Relaxed surfaces of VAlCr (P-3m1)

Miller indices refer to the conventional cell with roughly a = 4.3 Å, c = 5.3 Å. A slab's termination, or an adsorbate's site, needn't be the most stable one. Unless it was free, the lattice is the bulk crystal's, which may come from another functional.

A (01-12) slab (10 Al, 10 Cr and 10 V atoms, net moment 12.2 μB), relaxed in r2SCAN:
30
Lattice="4.3043 0 0 0 9.1574 0 0 0 23.3574" pbc="T T F"
Al 2.152 3.05 7.167
Al 2.152 9.145 7.349
V 0 1.566 7.394
Cr 0 7.752 7.365
Cr 0 4.506 7.482
V 2.152 6.172 7.471
V 2.152 4.572 9.432
V 0 0.017 9.549
Cr 2.152 1.552 9.483
Al 0 6.176 9.462
Al 0 2.971 9.624
Cr 2.152 7.626 9.551
Al 2.152 0.043 11.642
Cr 0 4.595 11.606
V 2.152 3.035 11.679
Al 2.152 6.026 11.716
V 0 7.613 11.679
Cr 0 1.475 11.751
Al 0 3.098 13.734
V 0 6.052 13.809
Cr 2.152 7.601 13.807
V 2.152 1.498 13.926
Cr 2.152 4.518 13.874
Al 0 9.051 13.895
Cr 0 1.564 15.875
V 2.152 9.055 15.886
V 0 4.504 15.963
Al 2.152 6.082 16.009
Cr 0 7.475 15.992
Al 2.152 3.02 16.19

A (0001) slab (8 Al, 8 Cr and 8 V atoms, net moment 7.1 μB), relaxed in r2SCAN:
24
Lattice="4.3043 0 0 0 7.4553 0 0 0 25.1951" pbc="T T F"
V 0 0.027 7.562
Al 2.152 6.014 8.223
Al 0 2.605 8.29
Cr 2.152 1.15 8.911
Cr 0 5.044 9.093
V 2.152 3.722 9.885
V 0 7.451 10.018
Cr 0 2.498 10.883
Cr 2.152 6.194 10.887
Al 2.152 1.223 11.593
Al 0 4.985 11.66
V 2.152 3.711 12.547
V 0 0.016 12.648
Al 2.152 6.198 13.535
Al 0 2.505 13.602
Cr 2.152 1.23 14.312
Cr 0 4.989 14.308
V 2.152 3.732 15.177
V 0 0.006 15.31
Cr 2.152 6.139 16.102
Cr 0 2.578 16.285
Al 2.152 1.122 16.905
Al 0 5.169 16.972
V 2.152 3.701 17.633

A (11-20) slab (10 Al, 10 Cr and 10 V atoms, net moment 8.8 μB), relaxed in r2SCAN:
30
Lattice="5.3176 0 0 0 7.4553 0 0 0 23.1686" pbc="T T F"
Al 1.784 2.527 7.219
Al 3.533 4.928 7.219
V 2.659 0 7.283
Cr 4.432 2.451 7.284
Cr 0.886 5.005 7.284
V 0 0 7.443
Cr 0.949 1.246 9.415
Al 3.623 1.237 9.418
V 0 3.728 9.421
Al 1.694 6.218 9.418
Cr 4.369 6.209 9.415
V 2.659 3.728 9.484
V 0 0 11.584
V 2.659 0 11.584
Al 1.646 2.463 11.584
Cr 4.337 2.487 11.584
Cr 0.98 4.968 11.584
Al 3.672 4.992 11.584
V 0 3.728 13.747
V 2.659 3.728 13.685
Cr 0.949 1.246 13.754
Al 3.623 1.237 13.751
Al 1.694 6.218 13.751
Cr 4.369 6.209 13.754
V 0 0 15.726
V 2.659 0 15.885
Al 1.784 2.527 15.949
Cr 4.432 2.451 15.884
Al 3.533 4.928 15.949
Cr 0.886 5.005 15.884

A (10-11) slab (8 Al, 8 Cr and 8 V atoms, net moment 7.6 μB), relaxed in r2SCAN with the first 12 atoms held:
24
Lattice="4.3043 0 0 2.1522 6.494 0 0 0 25.3257" pbc="T T F"
Al 4.304 4.309 10.332
Al 4.304 0.12 10.43
V 2.152 2.215 10.381
Cr 2.152 0.015 11.874
Cr 4.304 2.275 11.941
V 2.152 4.392 11.908
V 4.304 0.075 13.434
Al 2.152 2.17 13.385
Al 4.304 4.474 13.483
Cr 2.152 4.369 14.926
Cr 2.152 0.135 14.993
V 4.304 2.252 14.96
Al 4.304 0.043 7.384
Al 2.152 2.223 7.47
V 4.304 4.261 7.489
Cr 4.304 2.192 8.844
V 4.304 6.493 8.849
Cr 2.152 4.4 8.851
Al 4.304 0.041 16.47
V 4.304 4.435 16.482
Al 2.152 2.34 16.572
Cr 4.304 2.231 18.045
V 2.152 0.059 18.061
Cr 2.152 4.568 18.182

A (10-10) slab (6 Al, 6 Cr and 6 V atoms, net moment 6.5 μB), relaxed in r2SCAN:
18
Lattice="4.3043 0 0 0 5.3176 0 0 0 24.5004" pbc="T T F"
Al 0 1.594 7.332
Cr 0 4.23 7.319
V 2.152 2.717 8.399
V 2.152 0.007 8.604
Cr 0 0.89 9.792
Al 0 3.57 9.792
Al 2.152 1.711 10.964
Cr 2.152 4.386 11.021
V 0 0 12.25
V 0 2.659 12.25
Cr 2.152 0.932 13.479
Al 2.152 3.606 13.536
Al 0 1.748 14.708
Cr 0 4.427 14.708
V 2.152 5.311 15.896
V 2.152 2.6 16.102
Cr 0 1.088 17.181
Al 0 3.723 17.168

A (10-12) slab (10 Al, 10 Cr and 10 V atoms, net moment 7.8 μB), relaxed in r2SCAN:
30
Lattice="4.3043 0 0 0 9.1574 0 0 0 24.5665" pbc="T T F"
Cr 2.152 8.978 7.309
Al 0 4.257 7.388
V 0 1.617 7.958
V 2.152 6.074 8.043
Al 0 8.107 8.486
Cr 2.152 3.514 8.568
Cr 0 5.691 9.45
Al 2.152 1.14 9.542
V 2.152 7.662 10.082
V 0 3.089 10.161
Al 2.152 5.051 10.746
Cr 0 0.509 10.795
Cr 2.152 2.634 11.644
Al 0 7.229 11.631
V 2.152 0.053 12.283
V 0 4.632 12.283
Al 0 2.035 12.936
Cr 2.152 6.63 12.922
Al 2.152 4.213 13.82
Cr 0 8.754 13.771
V 0 6.174 14.405
V 2.152 1.602 14.485
Al 2.152 8.123 15.024
Cr 0 3.573 15.117
Cr 2.152 5.75 15.998
Al 0 1.157 16.08
V 2.152 3.189 16.523
V 0 7.646 16.609
Al 0 5.007 17.179
Cr 2.152 0.285 17.258

A (10-13) slab (28 Al, 28 Cr and 28 V atoms, net moment 32.1 μB), relaxed in r2SCAN:
84
Lattice="4.3043 0 0 0 24.7656 0 0 0 25.7653" pbc="T T F"
V 0 4.159 7.29
Al 2.152 11.175 7.63
Al 0 23.601 7.624
Cr 2.152 8.551 7.877
Cr 0 20.988 7.898
V 2.152 5.658 8.219
Cr 0 15.461 8.216
V 0 18.133 8.195
Cr 2.152 3.113 8.333
Al 2.152 0.479 8.661
Al 0 12.815 8.675
V 0 10.162 8.778
V 2.152 22.6 8.8
Al 0 7.46 8.887
Al 2.152 19.918 8.95
Cr 0 4.942 9.5
Cr 2.152 17.367 9.48
V 0 2.252 9.644
V 2.152 14.639 9.669
Cr 2.152 12.05 10.01
Cr 0 24.422 10.014
Al 2.152 9.514 10.315
V 0 19.183 10.429
Al 0 21.889 10.35
V 2.152 6.833 10.452
Al 0 16.491 10.631
Al 2.152 4.147 10.702
Cr 2.152 1.55 11.048
Cr 0 13.925 11.037
V 0 11.296 11.314
V 2.152 23.679 11.34
Cr 0 8.637 11.459
Cr 2.152 21.032 11.489
Al 0 6.098 11.911
Al 2.152 18.49 11.889
V 0 3.42 12.036
V 2.152 15.809 12.017
Al 0 0.779 12.327
Al 2.152 13.164 12.325
Cr 2.152 10.584 12.68
Cr 0 22.972 12.718
V 2.152 7.933 12.883
V 0 20.316 12.883
Cr 0 17.661 13.048
Cr 2.152 5.283 13.086
Al 2.152 2.703 13.44
Al 0 15.088 13.438
V 2.152 0.058 13.749
V 0 12.447 13.73
Al 0 9.769 13.855
Al 2.152 22.142 13.877
Cr 0 7.23 14.307
Cr 2.152 19.6 14.277
V 2.152 16.954 14.426
V 0 4.571 14.451
Cr 0 1.942 14.729
Cr 2.152 14.317 14.717
Al 2.152 11.72 15.064
Al 0 24.142 15.135
V 2.152 9.034 15.314
V 0 21.449 15.336
Al 0 18.743 15.415
Al 2.152 6.353 15.45
Cr 2.152 3.817 15.755
Cr 0 16.21 15.751
V 2.152 1.228 16.096
V 0 13.615 16.122
Cr 0 10.925 16.265
Cr 2.152 23.266 16.285
Al 2.152 20.715 16.816
Al 0 8.407 16.878
V 0 5.705 16.987
V 2.152 18.032 16.966
Al 0 3.052 17.09
Al 2.152 15.388 17.105
Cr 2.152 12.754 17.433
Cr 0 0.406 17.55
V 2.152 10.209 17.546
V 0 22.5 17.571
Cr 2.152 7.316 17.888
Cr 0 19.645 17.867
Al 2.152 4.692 18.135
Al 0 17.032 18.142
V 0 11.708 18.476

A (11-21) slab (24 Al, 24 Cr and 24 V atoms, net moment 22 μB), relaxed in r2SCAN:
72
Lattice="6.8413 0 0 1.2831 12.5028 0 0 0 26.5297" pbc="T T F"
V 3.434 11.582 7.352
Al 2.715 8.901 7.645
Al 5.57 2.539 7.716
Cr 4.718 0.061 8.003
Cr 2.007 6.372 8.01
V 1.287 3.634 8.417
V 5.365 9.958 8.433
Cr 4.789 7.359 8.609
Cr 0.735 1.03 8.656
Al 4.072 4.735 8.816
Al 1.241 11.019 8.799
V 3.414 2.165 9.151
V 7.452 8.43 9.2
Al 6.828 5.867 9.547
Al 4.11 12.186 9.742
Cr 6.146 3.449 10.006
Cr 3.362 9.757 9.982
V 5.492 0.898 10.326
V 2.736 7.178 10.299
Cr 2.08 4.591 10.593
Cr 6.185 10.834 10.636
Al 1.362 2.106 10.918
Al 5.393 8.373 10.908
V 4.785 5.775 11.245
V 1.966 12.018 11.259
Al 4.15 3.2 11.591
Al 1.39 9.434 11.607
Cr 7.452 6.988 11.892
Cr 3.418 0.758 11.96
V 6.84 4.456 12.289
V 4.063 10.712 12.289
Cr 6.229 1.903 12.634
Cr 3.456 8.151 12.63
Al 2.672 5.688 12.898
Al 6.739 11.935 12.922
V 2.068 3.106 13.268
V 6.127 9.351 13.262
Al 1.456 0.521 13.608
Al 5.524 6.769 13.631
Cr 4.739 4.306 13.899
Cr 1.966 10.553 13.895
V 4.133 1.745 14.241
V 1.355 8 14.241
Cr 0.743 5.469 14.638
Cr 4.778 11.698 14.569
Al 6.805 3.023 14.923
Al 4.045 9.257 14.939
V 6.23 0.438 15.271
V 3.411 6.682 15.285
Al 2.802 4.084 15.622
Al 6.834 10.351 15.611
Cr 2.01 1.623 15.893
Cr 6.116 7.866 15.937
V 5.459 5.279 16.23
V 2.704 11.559 16.204
Cr 4.833 2.699 16.548
Cr 2.049 9.008 16.524
Al 4.086 0.27 16.788
Al 1.367 6.59 16.983
V 0.744 4.026 17.33
V 4.782 10.292 17.379
Al 6.954 1.438 17.731
Al 4.123 7.721 17.713
Cr 3.407 5.097 17.921
Cr 7.461 11.426 17.874
V 2.83 2.499 18.097
V 6.908 8.823 18.113
Cr 6.188 6.085 18.52
Cr 3.477 12.396 18.527
Al 2.626 9.918 18.814
Al 5.48 3.556 18.885
V 4.762 0.875 19.177

A (10-14) slab (18 Al, 18 Cr and 18 V atoms, net moment 19.1 μB), relaxed in r2SCAN:
54
Lattice="4.3043 0 0 0 15.8304 0 0 0 24.738" pbc="T T F"
Cr 0 6.317 7.281
Al 0 14.281 7.321
V 0 1.114 7.424
Al 0 3.746 7.471
V 0 8.888 7.506
Cr 0 11.684 7.495
Al 2.152 10.529 8.416
Cr 2.152 2.62 8.517
V 2.152 13.152 8.522
Al 2.152 0.005 8.618
V 2.152 5.31 8.639
Cr 2.152 7.981 8.72
Al 0 7.018 9.795
V 0 9.707 9.835
Cr 0 14.991 9.841
V 0 1.794 9.887
Cr 0 4.438 9.935
Al 0 12.413 10.002
Al 2.152 3.506 11.024
Cr 2.152 11.443 11.037
V 2.152 6.185 11.1
V 2.152 14.119 11.129
Cr 2.152 0.921 11.173
Al 2.152 8.871 11.225
Al 0 0.013 12.3
Cr 0 7.932 12.305
V 0 2.679 12.369
Al 0 5.346 12.438
V 0 10.595 12.369
Cr 0 13.257 12.433
Al 2.152 12.318 13.513
Cr 2.152 4.438 13.565
V 2.152 7.07 13.609
V 2.152 15.004 13.638
Al 2.152 1.853 13.714
Cr 2.152 9.746 13.701
Al 0 8.776 14.736
Cr 0 0.921 14.803
V 0 3.564 14.851
Cr 0 6.198 14.897
V 0 11.482 14.903
Al 0 14.171 14.943
Cr 2.152 13.208 16.018
V 2.152 0.048 16.099
Al 2.152 5.354 16.12
Cr 2.152 2.738 16.221
V 2.152 8.037 16.216
Al 2.152 10.66 16.322
Cr 0 9.505 17.243
V 0 12.301 17.232
Al 0 1.612 17.267
V 0 4.245 17.314
Al 0 6.908 17.417
Cr 0 14.872 17.457
